Relaxed structures: amorphous SiO2/HfO2 with an oxide layer of 50% Ba and 50% Mo

Each slab has the added oxide between SiO2 below and HfO2 above. Learned potentials melted, quenched and relaxed it. DFT then relaxed only its middle, for up to 12 steps.

A slab (Ba4Hf24Mo4O112Si24), relaxed in r2SCAN:
168
Lattice="10.5 0 0 0 10.5 0 0 0 30" pbc="T T F"
O 2.104 0.169 5.238
O 1.002 2.716 5.176
O 2.278 7.878 5.197
O 9.487 4.816 5.293
O 1.642 5.239 5.304
O 3.65 2.209 5.441
O 10.461 9.365 5.5
Si 0.465 4.179 5.718
Si 2.14 1.703 5.79
Si 1.547 9.244 5.779
O 7.857 9.764 5.846
O 6.905 5.936 5.941
O 4.192 6.049 5.883
Si 2.596 6.413 5.902
O 9.032 7.354 5.883
O 5.622 3.816 6.04
O 6.033 1.217 6.212
Si 8.516 5.862 6.154
Si 9.152 8.893 6.312
Si 4.952 2.414 6.388
Si 5.515 5.344 6.555
Si 6.982 0.121 6.915
O 0.287 3.91 7.308
O 2.01 1.713 7.426
O 1.738 9.137 7.383
O 2.138 6.531 7.457
O 8.753 5.523 7.718
O 6.092 9.52 7.744
O 8.085 0.843 7.898
O 4.447 2.524 7.939
O 9.304 9.105 7.947
O 5.449 5.414 8.191
O 3.814 0.083 8.306
Si 2.284 7.912 8.28
Si 9.769 4.477 8.408
Si 3.244 1.565 8.469
O 3.886 8.082 8.528
Si 4.805 9.402 8.716
Si 8.984 10.381 8.939
O 8.89 3.357 9.168
O 0.152 5.275 9.481
O 1.418 7.816 9.603
O 10.363 0.279 9.782
Si 5.406 5.203 9.833
O 2.812 2.083 9.902
O 7.921 10.193 10.164
O 5.082 9.285 10.292
O 4.148 4.31 10.379
O 6.839 4.586 10.389
Si 8.164 3.635 10.594
O 5.309 6.636 10.626
Si 3.014 3.282 10.98
Si 0.329 4.994 11.056
O 7.725 2.226 11.194
O 1.567 3.977 11.24
Si 1.48 7.751 11.216
Si 4.65 8.015 11.239
Si 0.235 0.037 11.414
Si 7.883 0.632 11.518
O 9.313 4.44 11.507
O 3.069 7.819 11.54
O 0.737 6.4 11.736
O 0.554 8.97 11.708
O 1.533 0.811 11.991
O 9.359 0.435 12.19
O 6.625 0.2 12.361
O 3.431 2.56 12.358
O 5.431 8.384 12.599
O 3.988 0.043 12.938
Si 2.818 1.165 12.982
Ba 7.479 6.524 13.04
Si 5.49 9.948 13.266
O 5.68 1.92 14.387
O 9.558 6.217 14.397
O 2.247 1.378 14.482
O 6.634 4.611 14.509
O 1.6 7.486 14.569
O 6.048 9.76 14.712
O 9.901 1.716 15.123
Mo 5.534 3.397 15.256
O 3.886 3.978 15.265
Mo 0.033 7.433 15.29
O 7.236 7.54 15.327
O 4.252 7.813 15.255
O 9.743 8.986 15.251
Mo 0.944 1.51 15.873
Mo 5.725 8.131 16.099
Ba 7.928 0.434 16.422
Ba 2.989 5.926 16.741
Ba 8.127 5.33 16.754
O 0.833 0.087 16.861
O 1.071 2.902 16.936
O 6.166 3.135 16.933
O 0.249 6.669 16.942
O 5.653 6.659 17.203
O 5.795 9.589 17.177
O 9.711 1.323 18.749
O 9.7 4.786 18.807
O 7.008 1.209 18.861
O 4.52 1.293 18.917
O 4.452 4.798 18.859
O 1.72 4.89 18.899
O 1.711 8.284 18.907
O 9.712 8.379 18.874
O 6.985 4.837 18.985
O 4.44 8.244 19.004
O 1.708 1.321 19.075
O 6.971 8.237 19.058
Hf 5.652 3.03 19.197
Hf 0.462 3.051 19.215
Hf 0.376 6.618 19.209
Hf 0.455 10.074 19.227
Hf 5.621 10.003 19.286
Hf 5.647 6.556 19.372
Hf 8.334 1.302 20.399
Hf 3.122 1.305 20.473
Hf 3.058 4.798 20.457
Hf 8.35 4.787 20.469
Hf 3.028 8.283 20.47
Hf 8.352 8.336 20.467
O 9.481 3.035 20.639
O 9.444 6.551 20.637
O 4.216 3.069 20.674
O 4.178 10.043 20.731
O 9.486 10.114 20.66
O 6.921 3.014 20.837
O 4.173 6.507 20.777
O 1.667 3.126 20.887
O 1.633 6.563 20.887
O 1.657 10.003 20.894
O 6.935 10.067 20.9
O 6.942 6.511 20.961
O 2.818 1.303 22.587
O 8.065 1.298 22.576
O 2.821 4.8 22.594
O 8.068 4.805 22.578
O 2.818 8.295 22.587
O 8.067 8.297 22.582
O 0.294 1.301 22.777
O 5.538 1.291 22.776
O 0.295 4.798 22.782
O 5.544 4.794 22.785
O 0.293 8.299 22.776
O 5.542 8.292 22.782
Hf 1.412 3.049 23.076
Hf 6.655 3.043 23.059
Hf 1.412 6.548 23.073
Hf 6.661 6.544 23.07
Hf 1.41 10.048 23.067
Hf 6.656 10.044 23.065
Hf 4.074 1.29 24.172
Hf 9.321 1.298 24.161
Hf 4.077 4.791 24.177
Hf 9.322 4.798 24.164
Hf 4.074 8.29 24.173
Hf 9.325 8.298 24.164
O 8.03 3.05 24.527
O 2.782 6.55 24.549
O 8.032 6.549 24.543
O 2.783 10.047 24.539
O 8.03 10.054 24.534
O 2.782 3.043 24.551
O 5.226 3.038 24.595
O 10.47 3.047 24.597
O 5.226 6.54 24.6
O 10.471 6.55 24.591
O 5.225 10.04 24.598
O 10.471 10.048 24.59

A slab (Ba4Hf24Mo4O112Si24), relaxed in r2SCAN:
168
Lattice="10.5 0 0 0 10.5 0 0 0 30" pbc="T T F"
O 3.56 4.599 5.092
O 1.228 3.155 5.295
O 6.222 5.467 5.346
O 5.62 2.829 5.418
O 1.014 5.761 5.445
O 0.452 0.403 5.689
Si 5.069 4.354 5.738
Si 2.032 4.522 5.744
O 6.392 0.08 5.803
O 8.871 6.285 5.76
O 6.923 8.059 5.867
O 0.21 8.219 5.949
Si 7.275 6.494 6.101
Si 10.4 6.647 6.246
Si 0.953 1.858 6.256
Si 6.131 1.59 6.37
Si 10.399 9.663 6.622
Si 7.186 9.444 6.682
O 8.786 9.761 6.792
O 2.431 1.623 6.865
O 7.603 1.926 6.929
O 10.278 2.245 7.31
O 4.848 4.446 7.345
O 2.263 4.556 7.356
O 5.017 1.381 7.523
O 8.531 4.134 7.685
O 7.056 6.276 7.692
Si 8.781 2.547 7.817
O 0.083 6.417 7.856
Si 3.51 1.493 8.057
O 0.661 9.747 8.068
O 6.623 9.384 8.217
Si 3.548 4.322 8.314
Si 7.683 5.137 8.623
O 3.064 0.186 8.866
O 3.448 2.837 8.962
O 8.47 2.028 9.303
Si 1.66 9.972 9.348
Si 10.262 6.311 9.441
O 3.721 5.405 9.475
O 6.632 4.468 9.643
O 8.765 5.75 9.642
Si 6.507 9.219 9.81
O 0.837 5.25 9.979
O 5.04 8.644 10.12
O 2.329 8.696 10.125
O 0.714 0.377 10.268
O 10.182 7.64 10.403
O 6.789 0.189 10.466
O 7.651 8.283 10.452
Si 7.769 1.468 10.64
O 0.564 2.823 10.974
Si 3.686 8.485 11.04
Si 3.744 5.359 11.089
Si 6.529 4.12 11.226
O 6.653 2.49 11.275
Si 1.008 4.327 11.298
Si 8.931 7.989 11.407
Si 0.168 1.324 11.476
O 9.021 1.247 11.615
O 3.667 6.9 11.581
O 2.591 4.396 11.656
O 5.07 4.631 11.681
O 7.581 4.612 12.303
O 3.844 9.38 12.338
O 9.299 9.26 12.386
O 0.198 5.008 12.489
O 8.532 6.907 12.505
O 0.866 0.767 12.778
Ba 4.797 1.161 12.991
Si 7.923 5.734 13.452
O 10.38 2.792 13.84
O 6.824 9.726 13.849
Si 0 4.383 13.998
Mo 8.55 9.662 14.077
O 2.765 1.948 14.336
Ba 4.646 7.636 14.274
O 9.089 5.121 14.43
O 6.74 6.184 14.398
Mo 1.142 1.419 14.628
O 1.223 4.793 14.932
O 9.076 0.627 14.959
O 8.887 8.354 15.135
O 1.222 10.245 15.097
O 5.681 2.137 15.261
O 0.736 2.221 16.25
O 3.534 7.988 16.392
O 8.534 2.97 16.579
Ba 0.843 8.173 16.633
Mo 4.884 1.973 16.816
O 3.405 2.874 16.779
Hf 1.666 4.151 16.817
O 3.12 5.398 16.889
Mo 8.851 1.314 16.997
Ba 7.931 5.56 16.978
O 7.33 0.583 17.089
O 4.307 0.325 17.16
O 0.099 5.368 17.292
O 10.129 10.439 17.485
Hf 3.864 6.902 17.944
O 5.686 2.542 18.326
O 5.629 5.952 18.49
O 9.421 7.212 18.794
O 1.892 9.5 18.843
O 9.271 1.799 18.855
O 4.711 8.572 18.866
O 2.095 6.95 19.023
O 2.188 1.492 19.072
O 1.638 4.109 19.053
Hf 0.347 5.728 19.245
Hf 3.676 10.491 19.151
Hf 0.423 0.46 19.284
O 5.532 0.279 19.852
O 9.577 4.594 20.163
O 7.004 3.878 20.322
O 7.521 9.269 20.325
Hf 5.67 2.246 20.436
O 4.218 3.928 20.421
Hf 5.647 5.433 20.375
Hf 2.362 2.934 20.511
Hf 8.937 8.028 20.538
Hf 8.883 2.86 20.588
Hf 1.917 8.284 20.556
Hf 5.603 8.809 20.64
O 0.082 9.414 20.561
O 0.356 1.853 20.943
O 3.545 9.428 20.935
O 3.77 1.539 21.031
O 4.2 6.785 20.995
O 7.196 6.758 21.018
O 7.425 1.522 21.13
O 0.412 6.849 21.067
O 2.101 2.778 22.683
O 5.604 2.782 22.68
O 9.095 2.785 22.684
O 2.117 8.027 22.676
O 5.611 8.031 22.676
O 9.103 8.032 22.683
O 2.106 0.252 22.872
O 5.61 0.256 22.871
O 9.108 0.255 22.874
O 2.109 5.5 22.875
O 5.609 5.503 22.878
O 9.109 5.506 22.886
Hf 0.357 1.368 23.165
Hf 3.858 1.369 23.16
Hf 7.357 1.374 23.163
Hf 0.362 6.616 23.166
Hf 3.861 6.619 23.162
Hf 7.358 6.622 23.168
Hf 2.107 4.032 24.268
Hf 5.606 4.032 24.268
Hf 9.105 4.033 24.273
Hf 2.112 9.28 24.261
Hf 5.61 9.284 24.26
Hf 9.109 9.285 24.266
O 0.351 2.736 24.639
O 3.856 2.738 24.635
O 7.35 2.74 24.641
O 0.366 7.987 24.632
O 3.865 7.989 24.634
O 7.355 7.991 24.64
O 0.361 5.178 24.698
O 3.855 5.182 24.694
O 7.356 5.183 24.698
O 0.359 10.427 24.691
O 3.859 10.431 24.686
O 7.361 10.434 24.688

A slab (Ba4Hf24Mo4O112Si24), relaxed in r2SCAN:
168
Lattice="10.5 0 0 0 10.5 0 0 0 30" pbc="T T F"
O 8.038 7.598 5.122
O 9.515 9.741 5.145
O 1.297 8.131 5.207
O 1.614 5.299 5.325
O 1.598 0.231 5.372
O 8.597 4.931 5.508
O 2.584 2.646 5.622
O 6.602 9.758 5.601
Si 0.568 9.525 5.705
Si 8.099 9.102 5.752
Si 1.216 6.733 6.048
O 4.185 0.449 6.083
O 0.085 3.268 6.12
Si 1.607 3.85 6.129
Si 8.619 6.443 6.086
Si 2.69 1.112 6.205
O 10.165 6.702 6.488
Si 9.147 3.828 6.583
O 7.977 2.748 6.749
Si 5.559 10.349 6.741
O 0.426 9.484 7.331
O 2.138 6.81 7.383
O 8.351 9.051 7.364
O 6.371 1.012 7.488
O 7.773 6.522 7.459
O 2.039 4.202 7.648
O 2.243 1.185 7.774
O 9.152 0.88 7.949
Si 7.746 1.691 7.945
O 5.19 9.317 7.973
O 9.245 4.48 8.091
Si 9.56 9.828 8.119
Si 2.451 5.575 8.396
Si 8.066 5.465 8.639
O 4.051 5.562 8.641
O 6.657 4.666 8.718
Si 2.597 1.114 9.34
O 4.132 0.653 9.514
O 7.525 2.047 9.519
Si 5.3 5.031 9.507
Si 4.975 9.766 9.534
O 1.525 5.688 9.714
O 9.683 9.458 9.663
O 8.526 6.179 9.991
O 2.347 2.53 10.09
O 1.75 0.01 10.185
O 4.906 3.698 10.313
O 4.25 8.562 10.343
O 6.344 10.251 10.282
O 5.705 6.192 10.549
Si 7.101 1.11 10.783
Si 9.357 9.656 11.225
Si 1.363 5.761 11.327
O 8.447 0.49 11.51
Si 8.811 6.691 11.499
Si 2.322 2.799 11.702
O 2.514 6.851 11.728
O 8.674 8.289 11.679
O 6.309 2.072 11.821
O 10.351 6.202 11.789
Si 3.643 8.031 11.777
Si 1.684 10.394 11.82
Si 5.196 3.27 11.858
O 1.629 4.255 11.934
O 0.195 9.819 12.133
Si 5.939 6.145 12.155
O 2.864 9.382 12.327
O 1.599 1.462 12.351
O 3.777 2.736 12.381
O 7.551 6.221 12.433
O 4.909 7.36 12.632
O 5.545 4.643 12.665
Ba 9.774 1.396 14.321
O 7.464 2.928 14.644
O 4.982 1.42 14.664
O 1.214 7.412 14.728
O 1.69 10.243 14.751
O 0.491 3.417 15.33
O 7.338 0.104 15.404
Mo 6.496 1.677 15.471
Mo 0.9 8.902 15.563
O 9.708 9.445 15.727
O 3.123 3.694 16.218
O 6.496 6.143 16.419
O 8.94 1.748 16.687
Ba 3.62 0.333 16.847
Mo 1.51 3.433 16.776
Ba 3.18 6.428 16.764
Ba 8.564 4.28 16.933
O 4.961 8.4 16.881
O 6.048 2.021 17.17
O 1.645 8.716 17.175
O 1.321 1.704 17.309
O 0.928 5.082 17.367
O 7.656 8.587 17.363
Hf 8.606 10.478 17.364
Mo 6.31 7.451 17.557
O 10.088 10.279 18.731
O 4.941 6.607 18.776
O 4.764 0.305 19.001
O 7.531 0.372 18.989
O 2.119 3.443 19.043
O 7.425 6.565 19.017
O 10.13 3.452 19.095
O 10.161 6.967 19.128
O 4.851 3.511 19.178
O 7.402 3.544 19.186
O 2.21 6.917 19.169
O 2.094 10.435 19.287
Hf 0.863 1.66 19.448
Hf 0.905 8.645 19.449
Hf 6.007 1.784 19.466
Hf 0.781 5.237 19.539
Hf 6.042 5.099 19.693
Hf 8.761 3.393 20.697
Hf 3.433 3.452 20.696
Hf 8.681 7.029 20.655
Hf 3.565 7.051 20.714
O 4.588 8.69 20.74
Hf 3.627 10.425 20.665
Hf 8.589 10.363 20.696
O 9.838 1.563 20.77
O 9.918 8.78 20.824
O 9.792 5.204 20.908
O 4.619 1.758 21.021
O 4.576 5.254 21.035
O 7.313 1.714 21.141
O 2.047 1.81 21.096
O 2.039 5.127 21.127
O 2.064 8.618 21.132
O 7.446 8.684 21.121
O 7.333 5.209 21.211
O 3.23 3.453 22.806
O 8.482 3.452 22.81
O 3.233 6.953 22.803
O 8.484 6.951 22.808
O 3.232 10.453 22.804
O 8.483 10.452 22.808
O 0.702 3.453 23.001
O 5.952 3.45 23
O 0.704 6.953 23
O 5.957 6.951 23
O 0.704 10.452 22.997
O 5.955 10.453 23.001
Hf 1.818 1.704 23.287
Hf 7.07 1.703 23.293
Hf 1.818 5.204 23.287
Hf 7.069 5.201 23.291
Hf 1.82 8.703 23.285
Hf 7.071 8.702 23.29
Hf 4.481 3.45 24.391
Hf 9.733 3.452 24.394
Hf 4.483 6.951 24.387
Hf 9.733 6.952 24.393
Hf 4.483 10.451 24.39
Hf 9.735 10.451 24.391
O 0.381 1.701 24.814
O 3.187 1.704 24.762
O 5.629 1.701 24.817
O 8.439 1.704 24.768
O 0.38 5.203 24.815
O 3.186 5.207 24.761
O 5.628 5.2 24.813
O 8.437 5.204 24.767
O 0.381 8.702 24.813
O 3.188 8.706 24.76
O 5.629 8.701 24.813
O 8.438 8.705 24.765

A slab (Ba4Hf24Mo4O112Si24), relaxed in r2SCAN:
168
Lattice="10.5 0 0 0 10.5 0 0 0 30" pbc="T T F"
O 3.55 8.438 5.147
O 6.117 7.909 5.209
O 0.806 8.001 5.342
O 8.722 7.001 5.38
O 2.307 5.9 5.588
O 5.354 0.035 5.806
O 6.654 5.325 5.849
Si 2.321 7.546 5.769
Si 4.986 8.916 5.834
Si 7.18 6.887 5.939
O 6.625 2.439 6.211
Si 10.06 7.42 6.246
Si 6.469 0.862 6.731
O 7.717 10.283 6.675
O 0.992 3.598 6.782
Si 6.401 3.985 6.792
Si 1.484 5.181 6.837
O 0.138 6.085 7.006
O 9.618 8.591 7.297
O 4.889 4.062 7.362
O 7.299 7.582 7.425
O 2.421 7.739 7.384
O 4.834 8.659 7.44
Si 8.091 9.01 7.662
O 7.447 4.266 7.991
Si 1.266 2.675 8.117
O 2.571 5.163 8.063
O 0.709 1.144 8.23
Si 3.432 8.661 8.234
O 2.777 10.134 8.227
O 2.889 2.609 8.308
O 6.251 1.048 8.356
Si 3.678 4.028 8.428
O 7.713 9.459 9.166
Si 1.762 0.326 9.264
O 0.63 3.443 9.417
Si 7.574 4.967 9.458
O 8.85 5.935 9.547
Si 7.052 0.371 9.604
O 3.715 8.28 9.733
O 6.175 5.732 9.875
O 8.297 1.298 10.05
O 4.124 3.689 9.985
O 0.949 9.852 10.227
O 2.683 1.191 10.348
O 7.818 3.813 10.557
O 0.07 7.525 10.677
O 6.034 0.233 10.859
Si 3.362 2.563 10.927
O 3.629 5.981 10.91
Si 0.545 3.626 11.028
Si 9.542 6.317 11.007
Si 8.345 2.447 11.186
Si 5.266 5.979 11.184
Si 3.567 7.607 11.173
O 0.071 5.086 11.413
Si 0.764 8.755 11.437
O 9.92 2.564 11.647
O 2.025 3.224 11.665
O 5.131 7.54 11.8
O 2.307 8.267 11.892
O 4.526 2.121 11.996
O 8.439 6.642 12.079
Si 5.859 1.151 12.208
O 7.254 2.027 12.326
O 5.736 4.939 12.331
O 10.492 9.37 12.684
O 5.74 0.235 13.503
Ba 1.311 1.046 13.637
Ba 7.878 8.43 13.633
Si 5.263 4.494 13.772
O 3.839 4.616 14.308
O 2.05 9.02 14.555
O 6.506 4.068 14.662
O 3.79 1.439 14.822
O 10.498 3.081 14.804
O 10.267 7.06 15.004
Mo 0.636 8.628 15.423
O 10.137 10.139 15.391
Mo 5.16 0.446 15.469
O 6.998 10.165 15.686
O 7.328 6.397 15.757
O 4.378 9.524 16.001
Si 6.986 4.83 16.067
Mo 10.132 3.022 16.492
O 8.5 4.403 16.489
O 8.778 1.83 16.616
Ba 3.426 3.455 16.633
Hf 9.264 6.381 16.707
O 5.491 1.511 16.882
O 8.762 8.314 16.873
O 0.937 1.881 16.999
O 0.396 4.765 17.03
Hf 8.552 10.305 16.95
O 5.843 4.574 17.137
O 1.165 8.324 17.063
Ba 5.768 8.216 17.918
O 9.94 10.205 18.611
O 7.372 10.45 18.619
O 4.583 6.008 18.708
O 9.849 6.588 18.668
O 9.934 3.09 18.802
O 7.217 6.125 18.785
O 4.655 10.347 18.782
O 1.981 3.178 18.937
O 4.686 3.195 18.919
O 7.109 3.232 19.011
O 1.881 6.585 18.987
O 1.915 10.131 19.027
Hf 5.826 1.394 19.134
Hf 0.726 1.369 19.197
Hf 0.663 4.866 19.206
Hf 0.782 8.391 19.172
Mo 5.89 4.808 19.274
O 4.412 8.247 20.308
Hf 8.512 10.093 20.35
Hf 8.583 3.085 20.392
Hf 3.361 6.596 20.405
Hf 8.477 6.682 20.372
Hf 3.46 10.045 20.363
Hf 3.316 3.087 20.477
O 9.751 8.384 20.474
O 9.72 1.323 20.594
O 9.67 4.893 20.59
O 4.488 1.392 20.709
O 7.186 1.319 20.805
O 4.638 4.817 20.769
O 7.29 8.361 20.773
O 1.935 1.446 20.852
O 1.978 4.828 20.868
O 7.12 4.896 20.855
O 1.951 8.323 20.862
O 3.095 3.114 22.517
O 8.344 3.111 22.516
O 3.096 6.603 22.516
O 8.344 6.608 22.515
O 3.098 10.103 22.511
O 8.35 10.105 22.515
O 0.565 3.106 22.706
O 5.815 3.108 22.71
O 0.566 6.605 22.707
O 5.816 6.606 22.712
O 0.57 10.106 22.714
O 5.821 10.104 22.704
Hf 1.682 1.358 22.996
Hf 6.933 1.358 22.992
Hf 1.685 4.857 22.998
Hf 6.934 4.857 22.998
Hf 1.685 8.355 22.994
Hf 6.937 8.355 22.997
Hf 4.347 3.106 24.103
Hf 9.596 3.106 24.101
Hf 4.347 6.604 24.104
Hf 9.598 6.605 24.101
Hf 4.35 10.104 24.096
Hf 9.597 10.105 24.103
O 0.241 1.358 24.525
O 3.05 1.358 24.467
O 5.492 1.353 24.517
O 8.298 1.36 24.468
O 0.245 4.854 24.524
O 3.051 4.863 24.477
O 5.496 4.853 24.528
O 8.302 4.863 24.474
O 0.247 8.354 24.524
O 3.054 8.357 24.466
O 5.497 8.358 24.524
O 8.304 8.358 24.473

A slab (Ba4Hf24Mo4O112Si24), relaxed in r2SCAN:
168
Lattice="10.5 0 0 0 10.5 0 0 0 30" pbc="T T F"
O 10.174 3.996 5.11
O 0.719 6.55 5.178
O 10.313 9.225 5.271
O 7.575 3.194 5.412
O 9.475 1.37 5.502
O 2.319 4.42 5.489
O 6.128 1.006 5.588
Si 0.816 5 5.742
Si 9.132 2.937 5.819
O 4.923 3.544 5.763
Si 0.765 8.012 5.882
O 2.261 8.677 5.942
O 4.152 6.164 6.031
Si 6.217 2.586 6.089
Si 10.264 0.127 6.155
O 5.412 8.695 6.165
O 3.888 0.28 6.341
Si 3.755 4.588 6.261
O 1.303 0.606 6.371
Si 5.433 10.312 6.482
Si 2.505 10.096 6.744
Si 4.936 7.294 6.907
O 0.504 5.069 7.341
O 9.269 3.171 7.423
O 6.242 6.45 7.354
O 0.287 7.834 7.426
O 9.679 10.195 7.618
O 6.409 2.52 7.715
O 3.454 4.271 7.825
O 8.171 8.088 7.776
O 6.099 10.469 7.965
Si 9.75 4.507 8.208
O 4.032 7.667 8.211
Si 9.619 8.668 8.176
O 8.523 5.543 8.334
Si 7.463 6.754 8.347
O 2.544 9.824 8.336
Si 6.594 1.3 8.776
Si 3.282 8.7 9.214
Si 3.553 4.132 9.438
O 8.05 1.165 9.471
O 10.31 4.099 9.648
O 9.742 8.536 9.768
O 7.077 6.89 9.903
O 5.579 1.552 10.019
O 5.131 4.546 9.955
O 3.061 2.799 10.098
O 2.754 5.424 10.108
O 2.068 8.106 10.15
O 4.365 9.377 10.238
Si 8.435 1.249 11.056
Si 9.903 4.094 11.215
Si 7.744 6.497 11.326
Si 9.464 8.903 11.31
O 9.42 0.019 11.423
O 9.056 2.683 11.413
O 8.965 5.441 11.385
Si 5.467 4.6 11.527
Si 3.212 5.97 11.538
O 4.316 7.169 11.479
Si 5.715 1.633 11.628
Si 1.753 8.154 11.752
Si 4.368 8.779 11.756
O 8.283 7.942 11.896
O 7.146 0.937 11.979
Ba 2.042 1.81 12.091
O 6.019 3.192 12.071
O 6.54 5.701 12.103
O 0.605 4.056 12.231
O 0.29 8.587 12.155
O 1.966 6.637 12.345
O 4.048 4.827 12.363
O 2.868 9.157 12.373
O 4.575 1.036 12.559
O 5.531 9.137 12.771
Mo 5.373 10.359 14.308
Ba 0.687 5.374 14.512
O 1.475 2.598 14.705
Ba 6.434 3.999 14.742
O 6.075 1.397 14.851
O 0.328 7.969 14.865
O 3.83 10.277 14.969
O 8.764 4.557 15.244
O 6.386 9.276 15.348
O 9.66 1.294 15.742
O 3.385 6.124 15.985
Mo 0.576 2.169 16.146
O 8.8 9.181 16.331
O 6.144 6.053 16.532
Mo 10.41 8.288 16.502
O 8.869 6.782 16.759
Hf 7.191 7.918 16.823
O 0.146 3.754 17.028
O 0.887 9.69 17.042
Hf 8.7 4.808 17.192
Ba 7.319 0.704 17.288
O 7.225 3.288 17.279
Mo 4.444 6.539 17.273
O 0.873 6.899 17.284
O 5.05 8.208 17.252
O 1.645 1.514 17.403
O 4.669 5.025 18.541
O 7.491 8.607 18.571
O 3.316 7.115 18.738
O 9.888 1.673 18.768
O 5.198 1.854 18.779
O 7.408 5.312 18.808
O 9.969 5.171 18.923
Hf 0.875 0.053 18.995
Hf 6.16 3.664 18.985
O 10.372 8.65 19.084
Hf 0.717 3.351 19.173
Hf 0.965 6.749 19.333
O 1.979 4.875 19.492
O 2.688 10.018 19.542
O 2.026 1.994 19.855
O 7.733 0.06 20.269
Hf 3.934 1.506 20.266
Hf 8.626 8.71 20.297
O 7.59 3.283 20.385
Hf 3.693 5.452 20.398
Hf 8.817 1.629 20.529
Hf 8.584 5.385 20.485
Hf 3.756 8.545 20.451
O 10.331 0.068 20.84
O 4.691 3.533 20.753
O 7.675 7.065 20.802
O 10.224 3.393 20.877
O 10.162 6.798 20.878
O 4.965 6.949 20.865
O 2.315 7.131 20.872
O 4.833 10.319 20.915
O 3.781 1.699 22.527
O 9.032 1.701 22.532
O 3.773 5.185 22.53
O 9.023 5.185 22.532
O 3.78 8.689 22.529
O 9.032 8.689 22.53
O 1.056 1.691 22.722
O 6.307 1.694 22.725
O 1.05 5.187 22.726
O 6.299 5.193 22.731
O 1.056 8.686 22.718
O 6.302 8.69 22.726
Hf 5.186 3.442 23.017
Hf 10.432 3.438 23.018
Hf 5.186 6.94 23.017
Hf 10.437 6.936 23.014
Hf 5.191 10.444 23.014
Hf 10.443 10.438 23.012
Hf 2.523 1.69 24.11
Hf 7.774 1.693 24.114
Hf 2.518 5.186 24.114
Hf 7.769 5.191 24.118
Hf 2.522 8.686 24.11
Hf 7.772 8.69 24.112
O 1.368 3.437 24.544
O 3.81 3.439 24.488
O 6.619 3.442 24.546
O 9.059 3.442 24.493
O 1.371 6.939 24.542
O 3.81 6.938 24.485
O 6.621 6.945 24.547
O 9.062 6.939 24.483
O 1.375 10.436 24.537
O 3.814 10.442 24.478
O 6.625 10.442 24.54
O 9.065 10.443 24.479
